Relaxed crystal structures

KZnAsO4 (I-4), relaxed in r2SCAN:
{"group": "I-4", "cell": {"a": 5.579, "c": 7.683}, "sites": [["K", "2a", 0, 0, 0], ["Zn", "2b", 0, 0, 0.5], ["As", "2c", 0, 0.5, 0.25], ["O", "8g", 0.1182, 0.2746, 0.3692]]}

K2Na2ZnP2 (R-3m), relaxed in r2SCAN:
{"group": "R-3m", "cell": {"a": 5.433, "c": 24.244}, "sites": [["K", "6c", 0, 0, 0.3914], ["Na", "6c", 0, 0, 0.2068], ["Zn", "3a", 0, 0, 0], ["P", "6c", 0, 0, 0.0905]]}
